Relaxed crystal structures

CuHg2InSe4 (I-4), relaxed in HSE06:
{"group": "I-4", "cell": {"a": 6.017, "c": 11.955}, "sites": [["Cu", "2a", 0, 0, 0], ["Hg", "2b", 0, 0, 0.5], ["Hg", "2c", 0, 0.5, 0.25], ["In", "2d", 0, 0.5, 0.75], ["Se", "8g", 0.2288, 0.2387, 0.8808]]}

CuHg2BS4 (I-4), relaxed in HSE06:
{"group": "I-4", "cell": {"a": 5.458, "c": 10.369}, "sites": [["Cu", "2a", 0, 0, 0], ["Hg", "2b", 0, 0, 0.5], ["Hg", "2c", 0, 0.5, 0.25], ["B", "2d", 0, 0.5, 0.75], ["S", "8g", 0.1826, 0.282, 0.8621]]}

Cu2HgIn2S5 (C2221), relaxed in HSE06:
{"group": "C222_1", "cell": {"a": 28.4, "b": 5.618, "c": 5.608}, "sites": [["Hg", "4a", 0.7499, 0, 0], ["Cu", "4a", 0.9517, 0, 0], ["Cu", "4a", 0.3558, 0, 0], ["In", "4a", 0.1463, 0, 0], ["In", "4a", 0.5487, 0, 0], ["S", "4b", 0, 0.231, 0.25], ["S", "8c", 0.097, 0.7518, 0.2689], ["S", "8c", 0.1935, 0.2622, 0.2626]]}

CuHg2InS4 (I-4), relaxed in HSE06:
{"group": "I-4", "cell": {"a": 5.755, "c": 11.411}, "sites": [["Cu", "2a", 0, 0, 0], ["Hg", "2b", 0, 0, 0.5], ["Hg", "2c", 0, 0.5, 0.25], ["In", "2d", 0, 0.5, 0.75], ["S", "8g", 0.2266, 0.2396, 0.8803]]}
